Relaxed surfaces of Hf3Se2 (P63/mmc)

Miller indices refer to the conventional cell with roughly a = 3.5 Å, c = 19.5 Å. A slab's termination, or an adsorbate's site, needn't be the most stable one. Unless it was free, the lattice is the bulk crystal's, which may come from another functional.

A (10-10) slab (24 Hf and 16 Se atoms), relaxed in r2SCAN:
40
Lattice="3.4705 0 0 0 19.4161 0 0 0 27.0222" pbc="T T F"
Se 0 3.086 7.462
Se 0 6.622 7.462
Hf 1.735 4.854 8.618
Hf 1.735 1.368 8.721
Hf 1.735 8.34 8.721
Hf 0 14.562 9.481
Hf 0 10.578 9.63
Hf 0 18.546 9.63
Se 1.735 12.638 10.101
Se 1.735 16.486 10.101
Se 1.735 3.121 10.701
Se 1.735 6.587 10.701
Hf 0 1.261 11.72
Hf 0 8.447 11.72
Hf 0 4.854 11.76
Hf 1.735 14.562 12.14
Hf 1.735 10.81 12.434
Hf 1.735 18.314 12.434
Se 0 12.768 13.245
Se 0 16.356 13.245
Se 0 3.06 13.778
Se 0 6.648 13.778
Hf 1.735 1.102 14.588
Hf 1.735 8.606 14.588
Hf 1.735 4.854 14.882
Hf 0 10.969 15.302
Hf 0 14.562 15.263
Hf 0 18.155 15.302
Se 1.735 12.829 16.321
Se 1.735 16.295 16.321
Se 1.735 2.93 16.922
Se 1.735 6.778 16.922
Hf 0 0.87 17.392
Hf 0 8.838 17.392
Hf 0 4.854 17.541
Hf 1.735 11.076 18.301
Hf 1.735 18.048 18.301
Hf 1.735 14.562 18.404
Se 0 12.794 19.56
Se 0 16.33 19.56

A (10-15) slab (30 Hf and 20 Se atoms), relaxed in r2SCAN:
50
Lattice="3.4705 0 0 1.7353 24.5523 0 0 0 25.833" pbc="T T F"
Se 3.471 12.858 7.362
Se 1.735 8.24 7.536
Hf 1.735 14.834 7.955
Hf 3.471 10.178 8.102
Hf 1.735 5.465 8.298
Se 3.471 24.235 8.35
Se 1.735 19.475 8.435
Hf 3.471 17.27 8.508
Hf 1.735 22.144 8.55
Hf 1.735 2.432 8.654
Se 1.735 11.107 9.906
Se 3.471 6.407 10.106
Hf 3.471 13.185 10.171
Hf 1.735 8.466 10.299
Hf 3.471 0.602 10.488
Hf 3.471 20.38 10.506
Hf 3.471 3.744 10.647
Hf 1.735 15.593 10.886
Se 3.471 17.719 11.129
Se 1.735 22.481 11.106
Se 3.471 9.287 12.245
Se 1.735 4.607 12.567
Hf 1.735 11.391 12.628
Hf 1.735 1.823 12.773
Hf 3.471 6.654 12.806
Hf 1.735 18.536 13.027
Hf 3.471 23.367 13.06
Hf 3.471 13.798 13.205
Se 3.471 20.582 13.266
Se 1.735 15.903 13.588
Se 3.471 2.709 14.727
Se 1.735 7.471 14.704
Hf 3.471 9.596 14.947
Hf 1.735 21.446 15.186
Hf 3.471 0.036 15.345
Hf 1.735 4.81 15.327
Hf 3.471 16.724 15.534
Hf 1.735 12.005 15.662
Se 1.735 18.783 15.727
Se 3.471 14.083 15.927
Hf 3.471 22.758 17.179
Hf 3.471 3.045 17.283
Hf 1.735 7.92 17.325
Se 3.471 5.715 17.398
Se 1.735 0.955 17.483
Hf 3.471 19.725 17.535
Hf 1.735 15.011 17.731
Hf 3.471 10.356 17.878
Se 3.471 16.95 18.297
Se 1.735 12.332 18.471

A (10-14) slab (30 Hf and 20 Se atoms), relaxed in r2SCAN:
50
Lattice="3.4705 0 0 0 22.8367 0 0 0 27.276" pbc="T T F"
Hf 1.735 6.649 7.82
Se 1.735 3.944 7.957
Se 1.735 15.473 8.076
Hf 0 1.889 8.339
Hf 0 17.486 8.51
Se 0 22.103 8.605
Se 0 10.943 8.65
Hf 1.735 19.94 8.869
Hf 1.735 12.898 9.061
Hf 0 8.212 9.57
Hf 0 5.092 9.946
Hf 1.735 0.375 10.584
Se 0 2.49 10.842
Se 0 13.965 10.779
Hf 1.735 16.057 10.858
Se 1.735 9.286 11.379
Hf 0 11.366 11.401
Hf 0 18.514 11.368
Se 1.735 20.649 11.441
Hf 1.735 6.588 12.035
Hf 1.735 3.582 12.633
Hf 0 21.676 13.245
Se 1.735 12.348 13.255
Se 1.735 0.926 13.35
Hf 0 14.489 13.456
Hf 1.735 16.944 13.82
Se 0 7.671 13.926
Hf 1.735 9.757 14.031
Se 0 19.085 14.021
Hf 0 5.014 14.644
Hf 0 2.009 15.241
Se 0 10.784 15.835
Hf 1.735 12.919 15.908
Hf 1.735 20.068 15.875
Se 0 22.148 15.897
Se 1.735 6.107 16.434
Hf 0 15.376 16.418
Se 1.735 17.468 16.497
Hf 0 8.221 16.692
Hf 1.735 3.505 17.33
Hf 1.735 0.384 17.706
Hf 0 18.536 18.215
Hf 0 11.494 18.407
Se 1.735 20.49 18.626
Se 1.735 9.33 18.671
Hf 1.735 13.947 18.766
Hf 1.735 6.708 18.937
Se 0 15.961 19.2
Se 0 4.653 19.319
Hf 0 1.948 19.456

A (0001) slab (12 Hf and 8 Se atoms), relaxed in r2SCAN with the first 10 atoms held:
20
Lattice="3.4705 0 0 0 6.0111 0 0 0 34.4161" pbc="T T F"
Hf 1.735 1.002 13.041
Hf 0 4.007 13.041
Hf 0 2.004 15.326
Hf 1.735 5.009 15.326
Se 0 0 17.208
Se 1.735 3.006 17.208
Hf 0 2.004 19.037
Hf 1.735 5.009 19.037
Se 0 0 20.867
Se 1.735 3.006 20.867
Se 0 5.854 7.564
Hf 1.735 1.06 9.216
Hf 0 3.974 9.339
Se 0 0.017 11.137
Se 1.735 2.996 11.198
Hf 0 2.016 22.757
Hf 1.735 4.996 22.761
Hf 1.735 0.974 25.022
Hf 0 4.007 25.118
Se 1.735 2.879 26.8

A (10-12) slab (24 Hf and 16 Se atoms), relaxed in r2SCAN:
40
Lattice="3.4705 0 0 0 20.3253 0 0 0 25.5274" pbc="T T F"
Se 1.735 11.023 7.621
Hf 0 13 7.563
Hf 0 6.945 7.814
Se 0 1.088 7.899
Se 1.735 14.812 8.55
Hf 1.735 19.381 8.622
Hf 0 16.951 8.841
Se 0 4.508 8.892
Hf 1.735 8.762 9.271
Hf 1.735 2.463 9.506
Hf 1.735 12.373 10.068
Hf 1.735 5.986 10.543
Se 0 10.347 10.664
Se 1.735 0.238 11.002
Hf 1.735 16.011 11.42
Hf 0 18.481 11.438
Se 0 13.864 11.608
Se 1.735 3.663 11.941
Hf 0 7.976 12.103
Hf 0 1.662 12.471
Hf 0 11.552 13.057
Hf 0 5.238 13.424
Se 1.735 9.551 13.586
Se 0 19.675 13.919
Hf 0 15.058 14.089
Hf 1.735 17.529 14.107
Se 1.735 12.976 14.525
Se 0 2.867 14.863
Hf 1.735 7.228 14.985
Hf 1.735 0.842 15.459
Hf 1.735 10.752 16.021
Hf 1.735 4.453 16.256
Se 0 8.707 16.635
Hf 0 16.589 16.686
Hf 1.735 14.159 16.905
Se 1.735 18.727 16.978
Se 0 12.126 17.628
Hf 0 6.269 17.713
Se 1.735 2.192 17.906
Hf 0 0.214 17.965

A (10-17) slab (36 Hf and 24 Se atoms), relaxed in r2SCAN:
60
Lattice="3.4705 0 0 1.7353 28.6289 0 0 0 26.8904" pbc="T T F"
Se 1.735 0.081 7.308
Hf 1.735 2.566 7.668
Se 3.471 4.667 7.936
Hf 1.735 21.689 8.065
Se 3.471 13.175 8.379
Hf 3.471 7.325 8.519
Hf 3.471 10.31 8.665
Hf 3.471 23.984 8.946
Se 1.735 17.776 9.064
Hf 1.735 14.981 9.277
Se 1.735 26.189 9.315
Hf 3.471 0.343 9.377
Hf 3.471 19.691 9.86
Se 1.735 2.339 10.233
Hf 1.735 5.117 10.168
Se 1.735 10.882 10.616
Hf 1.735 8.161 10.745
Hf 1.735 21.931 11.006
Hf 3.471 12.891 11.133
Se 3.471 15.572 11.216
Hf 3.471 26.726 11.376
Se 3.471 24.009 11.596
Hf 1.735 17.568 11.863
Se 3.471 0.094 12.153
Hf 3.471 2.86 12.268
Hf 3.471 5.901 12.64
Se 3.471 8.676 12.783
Hf 3.471 19.805 12.936
Se 1.735 13.365 13.181
Hf 1.735 10.673 13.308
Hf 1.735 24.498 13.582
Se 1.735 21.805 13.71
Hf 3.471 15.366 13.954
Se 3.471 26.494 14.108
Hf 1.735 0.641 14.25
Hf 1.735 3.682 14.622
Se 1.735 6.448 14.738
Hf 1.735 17.603 15.028
Se 3.471 11.162 15.295
Hf 3.471 8.445 15.515
Se 3.471 19.599 15.674
Hf 3.471 22.28 15.757
Hf 1.735 13.24 15.884
Hf 1.735 27.01 16.145
Se 1.735 24.289 16.275
Hf 3.471 1.425 16.722
Se 3.471 4.203 16.657
Hf 3.471 15.48 17.03
Hf 1.735 6.199 17.514
Se 1.735 8.982 17.575
Hf 1.735 20.189 17.613
Se 1.735 17.395 17.826
Hf 3.471 11.186 17.945
Hf 3.471 24.861 18.225
Hf 3.471 27.846 18.371
Se 3.471 21.995 18.512
Hf 1.735 13.481 18.825
Se 1.735 1.874 18.954
Hf 3.471 3.976 19.222
Se 3.471 6.461 19.582

A (10-13) slab (24 Hf and 16 Se atoms), relaxed in r2SCAN with the first 15 atoms held:
40
Lattice="3.4705 0 0 1.7353 21.4076 0 0 0 25.5653" pbc="T T F"
Hf 1.735 7.347 10.742
Hf 1.735 13.629 11.451
Se 3.471 11.548 11.589
Se 1.735 4.796 11.767
Hf 3.471 2.715 11.905
Hf 3.471 8.997 12.613
Se 3.471 0.211 12.952
Hf 1.735 16.996 13.014
Se 3.471 14.867 13.13
Hf 3.471 19.49 13.068
Hf 3.471 6.081 13.468
Hf 3.471 12.363 14.177
Se 1.735 10.282 14.315
Se 3.471 3.53 14.493
Hf 1.735 1.449 14.631
Se 3.471 2.704 7.385
Se 3.471 17.338 7.581
Hf 1.735 19.409 7.734
Hf 1.735 0.538 7.787
Hf 3.471 8.663 8.213
Se 1.735 12.901 8.73
Se 3.471 6.059 8.875
Hf 3.471 14.88 8.887
Hf 1.735 3.905 9.158
Hf 1.735 10.284 9.897
Se 1.735 1.464 10.27
Hf 3.471 18.22 10.257
Se 1.735 16.131 10.449
Hf 1.735 20.729 10.429
Hf 1.735 7.79 15.368
Hf 3.471 15.717 15.655
Hf 1.735 18.148 15.729
Se 3.471 20.292 15.797
Hf 1.735 4.851 16.134
Se 1.735 13.592 16.055
Hf 1.735 11.072 16.762
Hf 3.471 0.439 17.121
Se 1.735 2.374 17.346
Se 3.471 9.04 17.26
Hf 3.471 6.431 17.851

A (10-13) slab (24 Hf and 16 Se atoms), relaxed in r2SCAN:
40
Lattice="3.4705 0 0 1.7353 21.4076 0 0 0 26.3581" pbc="T T F"
Se 1.735 9.935 7.397
Hf 3.471 11.928 7.585
Se 1.735 13.616 8.795
Hf 1.735 7.622 8.858
Se 3.471 20.281 8.864
Hf 3.471 15.725 9.282
Hf 1.735 18.168 9.338
Hf 1.735 4.822 9.808
Hf 1.735 11.02 9.986
Se 1.735 2.176 10.311
Se 3.471 8.959 10.375
Hf 3.471 0.051 10.619
Hf 3.471 6.506 11.531
Se 3.471 12.327 11.714
Hf 1.735 14.475 11.757
Se 1.735 19.054 11.835
Hf 3.471 16.932 12.042
Hf 3.471 3.493 12.186
Hf 3.471 9.867 12.905
Se 3.471 0.928 13.167
Se 1.735 7.82 13.191
Hf 3.471 20.289 13.453
Hf 1.735 5.255 14.172
Hf 3.471 13.224 14.316
Se 1.735 11.102 14.523
Hf 1.735 15.681 14.601
Se 3.471 17.83 14.644
Hf 1.735 2.242 14.827
Hf 1.735 8.697 15.739
Se 3.471 6.573 16.047
Se 3.471 21.198 15.983
Hf 1.735 19.136 16.372
Hf 3.471 3.927 16.55
Hf 1.735 11.988 17.02
Hf 3.471 14.431 17.076
Hf 3.471 1.126 17.5
Se 3.471 9.875 17.494
Se 1.735 16.54 17.563
Hf 3.471 18.228 18.773
Se 1.735 20.221 18.961

A (10-18) slab (36 Hf and 24 Se atoms), relaxed in r2SCAN with the first 24 atoms held:
60
Lattice="3.4705 0 0 0 30.9049 0 0 0 26.2188" pbc="T T F"
Se 1.735 12.636 11.071
Se 1.735 28.089 11.071
Hf 0 19.151 11.166
Hf 1.735 30.83 11.276
Hf 1.735 2.92 11.795
Hf 0 14.598 11.906
Se 1.735 5.661 12.001
Se 1.735 21.113 12.001
Hf 1.735 23.822 12.165
Hf 0 7.59 12.795
Se 0 10.298 12.959
Se 0 25.75 12.959
Hf 1.735 16.813 13.054
Hf 0 28.492 13.165
Hf 0 0.581 13.684
Hf 1.735 12.26 13.794
Se 0 3.323 13.889
Se 0 18.775 13.889
Hf 0 21.483 14.054
Hf 1.735 5.251 14.683
Se 1.735 7.96 14.847
Se 1.735 23.412 14.847
Hf 0 14.475 14.942
Hf 1.735 26.153 15.053
Hf 1.735 4.398 7.761
Hf 1.735 7.411 8.145
Se 1.735 10.425 8.107
Se 1.735 26.024 8.085
Hf 0 19.084 8.267
Hf 1.735 28.5 8.543
Hf 0 12.172 9.109
Se 0 15.002 9.119
Se 0 30.564 9.052
Hf 0 2.369 9.34
Hf 1.735 21.327 9.349
Hf 0 5.305 9.986
Hf 1.735 16.897 9.966
Se 0 23.449 10.02
Se 0 8.024 10.113
Hf 0 26.167 10.16
Hf 1.735 9.976 10.844
Hf 0 9.978 15.597
Se 1.735 0.989 15.733
Se 1.735 16.425 15.705
Hf 1.735 29.136 15.682
Hf 1.735 19.156 16.011
Hf 0 2.92 16.667
Se 0 5.641 16.821
Se 0 21.051 16.792
Hf 0 23.816 16.83
Hf 1.735 12.159 16.863
Hf 0 26.803 17.33
Hf 1.735 7.774 17.479
Se 0 14.048 17.732
Hf 0 16.785 17.681
Se 0 29.451 17.911
Hf 1.735 0.638 18.288
Hf 0 10.016 18.527
Se 1.735 3.102 18.749
Se 1.735 18.321 18.774

A (20-23) slab (48 Hf and 32 Se atoms), relaxed in r2SCAN with the first 31 atoms held:
80
Lattice="3.4705 0 0 1.7353 39.8652 0 0 0 27.5048" pbc="T T F"
Hf 3.471 39.392 11.676
Hf 1.735 9.436 11.92
Hf 1.735 27.03 11.891
Se 3.471 31.316 11.858
Se 3.471 5.151 11.954
Hf 1.735 36.94 12.135
Hf 1.735 3.142 12.516
Se 1.735 21.179 12.59
Se 3.471 34.88 12.686
Hf 1.735 13.052 12.76
Hf 3.471 19.119 13.14
Se 3.471 11.043 13.322
Hf 1.735 6.757 13.355
Se 1.735 24.743 13.418
Hf 3.471 29.029 13.384
Hf 1.735 16.667 13.599
Hf 3.471 22.735 13.98
Se 1.735 0.907 14.054
Se 3.471 14.607 14.149
Hf 3.471 32.644 14.224
Hf 1.735 38.712 14.604
Hf 3.471 8.757 14.848
Hf 3.471 26.35 14.819
Se 1.735 30.636 14.786
Se 1.735 4.471 14.881
Hf 3.471 36.26 15.063
Hf 3.471 2.462 15.443
Se 3.471 20.5 15.518
Se 1.735 34.2 15.613
Hf 3.471 12.372 15.687
Hf 1.735 18.44 16.068
Hf 1.735 8.161 7.667
Se 1.735 2.305 8.032
Hf 3.471 33.798 8.604
Hf 3.471 0.287 8.834
Se 1.735 31.847 8.779
Se 1.735 5.789 8.87
Hf 3.471 9.988 9.083
Hf 3.471 27.812 9.124
Hf 3.471 37.73 9.262
Se 3.471 21.93 9.489
Hf 3.471 3.767 9.571
Se 1.735 35.611 9.573
Hf 3.471 13.719 10.03
Se 1.735 11.738 10.294
Hf 1.735 19.904 10.274
Se 3.471 25.427 10.331
Hf 3.471 7.356 10.445
Hf 1.735 29.694 10.503
Hf 3.471 17.482 10.691
Hf 1.735 23.384 11.036
Se 3.471 1.602 11.144
Se 1.735 15.374 11.148
Hf 1.735 33.317 11.189
Hf 3.471 6.13 16.302
Se 1.735 10.393 16.262
Se 3.471 24.043 16.334
Hf 1.735 28.413 16.301
Hf 3.471 15.951 16.453
Hf 1.735 22.058 17.022
Se 3.471 0.177 17.119
Se 1.735 13.88 17.064
Hf 1.735 32.01 17.169
Hf 3.471 37.924 17.481
Hf 1.735 8.19 17.733
Hf 1.735 25.698 17.663
Se 3.471 3.916 17.923
Se 3.471 29.981 17.878
Hf 1.735 35.5 17.92
Hf 1.735 1.976 18.078
Hf 1.735 11.668 18.665
Se 1.735 19.766 18.668
Se 3.471 33.475 18.711
Hf 3.471 17.629 18.87
Hf 3.471 27.576 19.046
Se 3.471 9.644 19.348
Hf 1.735 15.207 19.344
Se 1.735 23.556 19.41
Hf 3.471 21.603 19.599
Se 3.471 13.196 20.158

A (10-11) slab (24 Hf and 16 Se atoms), relaxed in r2SCAN with the first 15 atoms held:
40
Lattice="3.4705 0 0 1.7353 19.6473 0 0 0 27.0878" pbc="T T F"
Hf 3.471 4.184 11.74
Hf 3.471 17.752 11.813
Se 1.735 12.123 11.955
Hf 3.471 7.852 12.308
Se 1.735 15.739 12.515
Se 3.471 2.07 13.44
Hf 1.735 9.956 13.647
Se 3.471 5.685 14
Hf 1.735 0.056 14.142
Hf 1.735 13.624 14.215
Hf 1.735 3.724 14.71
Hf 1.735 17.292 14.783
Se 3.471 11.663 14.925
Hf 1.735 7.392 15.278
Se 3.471 15.279 15.485
Se 3.471 3.03 7.344
Se 3.471 6.633 7.887
Hf 1.735 1.086 8.305
Hf 1.735 14.345 8.53
Hf 1.735 4.665 8.72
Se 3.471 12.409 8.835
Hf 1.735 18.353 8.959
Se 3.471 16.24 9.323
Hf 1.735 8.202 9.391
Se 1.735 2.578 10.48
Hf 3.471 10.364 10.665
Se 1.735 6.115 11.021
Hf 3.471 14.061 11.13
Hf 3.471 0.557 11.244
Se 1.735 1.534 16.486
Hf 3.471 9.574 16.592
Se 1.735 5.219 17.071
Hf 1.735 19.117 17.099
Hf 3.471 13.22 17.198
Hf 3.471 3.262 17.486
Hf 3.471 16.734 17.696
Se 1.735 11.253 18.043
Hf 3.471 7.053 18.152
Se 1.735 14.78 18.637
Hf 1.735 8.982 19.426

A (30-32) slab (66 Hf and 44 Se atoms), relaxed in r2SCAN with the first 46 atoms held:
110
Lattice="3.4705 0 0 0 58.5576 0 0 0 27.762" pbc="T T F"
Hf 0 4.417 11.674
Hf 1.735 53.215 11.674
Se 1.735 15.996 11.862
Se 0 45.275 11.862
Hf 0 8.109 12.055
Hf 1.735 56.907 12.055
Hf 0 29.901 12.29
Hf 1.735 39.661 12.29
Se 1.735 22.014 12.483
Se 0 51.292 12.483
Hf 0 33.593 12.671
Hf 1.735 43.353 12.671
Se 1.735 25.653 12.858
Se 0 54.932 12.858
Hf 0 37.285 13.052
Hf 1.735 47.045 13.052
Hf 1.735 10.279 13.286
Hf 0 20.039 13.286
Se 0 2.392 13.479
Se 1.735 31.67 13.479
Hf 1.735 13.971 13.667
Hf 0 23.731 13.667
Se 0 6.031 13.855
Se 1.735 35.31 13.855
Hf 1.735 17.663 14.048
Hf 0 27.423 14.048
Hf 1.735 0.416 14.283
Hf 0 49.214 14.283
Se 0 12.048 14.476
Se 1.735 41.327 14.476
Hf 1.735 4.108 14.664
Hf 0 52.906 14.664
Se 0 15.688 14.851
Se 1.735 44.967 14.851
Hf 1.735 7.8 15.045
Hf 0 56.598 15.045
Hf 1.735 29.592 15.279
Hf 0 39.352 15.279
Se 0 21.705 15.472
Se 1.735 50.984 15.472
Hf 1.735 33.284 15.66
Hf 0 43.044 15.66
Se 0 25.345 15.848
Se 1.735 54.623 15.848
Hf 1.735 36.976 16.041
Hf 0 46.736 16.041
Se 0 3.028 7.338
Se 0 6.644 7.689
Se 1.735 41.995 8.329
Hf 1.735 1.143 8.401
Hf 1.735 4.729 8.629
Se 1.735 45.61 8.699
Hf 0 53.358 9.006
Hf 1.735 8.291 9.094
Hf 0 57.357 9.174
Se 0 22.348 9.343
Hf 0 40.09 9.362
Se 1.735 51.454 9.397
Hf 0 43.688 9.634
Se 0 25.988 9.727
Se 1.735 55.274 9.7
Hf 1.735 33.766 9.987
Hf 1.735 37.724 10.095
Hf 0 47.256 10.113
Hf 0 10.455 10.288
Hf 1.735 20.436 10.383
Se 0 31.862 10.381
Se 1.735 2.746 10.498
Hf 1.735 24.05 10.646
Se 0 35.663 10.722
Se 1.735 6.307 10.85
Hf 0 14.277 10.855
Hf 0 18.046 11.119
Hf 1.735 27.646 11.146
Hf 1.735 49.471 11.285
Hf 0 0.769 11.362
Se 1.735 12.327 11.364
Se 0 41.677 11.482
Hf 0 10.059 16.248
Hf 1.735 19.67 16.206
Se 1.735 2.011 16.548
Hf 1.735 23.438 16.483
Se 0 31.393 16.484
Hf 0 13.737 16.658
Se 1.735 5.717 16.944
Hf 0 17.296 16.937
Se 0 34.959 16.857
Hf 1.735 27.199 16.999
Hf 1.735 48.982 17.244
Hf 0 58.537 17.266
Hf 0 3.786 17.461
Se 1.735 11.812 17.612
Se 0 40.935 17.56
Hf 1.735 52.654 17.665
Hf 0 7.605 17.914
Se 0 44.66 17.941
Se 1.735 15.39 18.002
Hf 1.735 56.189 17.982
Hf 0 29.377 18.203
Hf 1.735 38.892 18.267
Hf 1.735 42.726 18.447
Se 0 50.732 18.608
Hf 0 32.947 18.711
Hf 1.735 46.545 18.93
Hf 0 36.53 18.984
Se 0 54.284 19.022
Hf 1.735 9.599 19.088
Se 1.735 31.012 19.627
Se 1.735 34.631 20.021
Hf 0 48.535 20.106
